Relaxed surfaces of NaGaMg2Te4 (C2/m)

Miller indices refer to the conventional cell with roughly a = 15.5 Å, b = 9.0 Å, c = 7.2 Å, beta = 90.5°. A slab's termination, or an adsorbate's site, needn't be the most stable one. Unless it was free, the lattice is the bulk crystal's, which may come from another functional.

A (001) slab (4 Ga, 8 Mg, 4 Na and 16 Te atoms), relaxed in r2SCAN+rVV10:
32
Lattice="8.8885 0 0 -4.3262 7.7646 0 0 0 30.3118" pbc="T T F"
Na 6.565 3.576 7.805
Te 0.085 5.091 8.999
Te 2.676 1.153 9.585
Te 6.826 1.211 9.602
Te 4.775 5.069 9.609
Mg 0.318 2.524 10.208
Mg 2.331 6.3 10.159
Ga -1.895 6.4 10.275
Ga 6.936 1.217 12.251
Mg 2.528 1.203 12.387
Mg 4.731 5.059 12.422
Te -1.736 6.261 12.942
Te 0.178 2.563 13.024
Te 2.381 6.445 12.969
Te 4.851 2.428 13.432
Na -1.777 3.699 15.155
Na 0.481 7.594 15.157
Te 0.471 5.001 16.88
Te 2.864 0.985 17.288
Te 5.182 4.799 17.342
Te 7.025 1.113 17.37
Mg 0.532 2.377 17.925
Mg 2.828 6.177 17.889
Ga -1.601 6.233 18.061
Ga 7.225 1.042 20.037
Mg 2.761 1.089 20.104
Mg 5.08 4.685 20.153
Te 0.416 2.481 20.726
Te -1.554 6.134 20.71
Te 2.816 6.221 20.703
Te 5.117 2.135 21.312
Na 0.64 7.057 22.507

A (001) slab (4 Ga, 8 Mg, 4 Na and 16 Te atoms), relaxed in r2SCAN+rVV10 with the first 11 atoms held:
32
Lattice="8.8885 0 0 -4.3262 7.7646 0 0 0 28.5879" pbc="T T F"
Ga 6.826 1.212 12.181
Mg 2.433 1.213 12.439
Mg 4.687 5.049 12.439
Te 0.068 2.588 12.938
Te 2.335 6.446 12.938
Te -1.807 6.284 13.05
Te 4.777 2.416 13.432
Na -1.808 3.673 15.156
Na 0.474 7.556 15.156
Te 0.496 4.931 16.88
Te 7.08 1.062 17.262
Na 4.59 0.149 7.836
Na 6.666 3.683 7.836
Te 0.138 5.142 8.956
Te 6.916 1.159 9.402
Te 2.54 1.216 9.591
Te 4.736 4.954 9.591
Mg 0.272 2.626 10.205
Mg 2.401 6.249 10.205
Ga -1.981 6.387 10.377
Te 2.854 0.943 17.158
Te 5.128 4.813 17.158
Mg 0.55 2.305 17.933
Mg 2.816 6.163 17.933
Ga -1.645 6.189 17.975
Ga 7.174 1.008 20.025
Mg 2.904 1.023 20.069
Mg 5.082 4.73 20.069
Te -1.391 6.04 20.561
Te 0.468 2.346 20.697
Te 2.741 6.214 20.697
Te 5.145 2.199 21.199
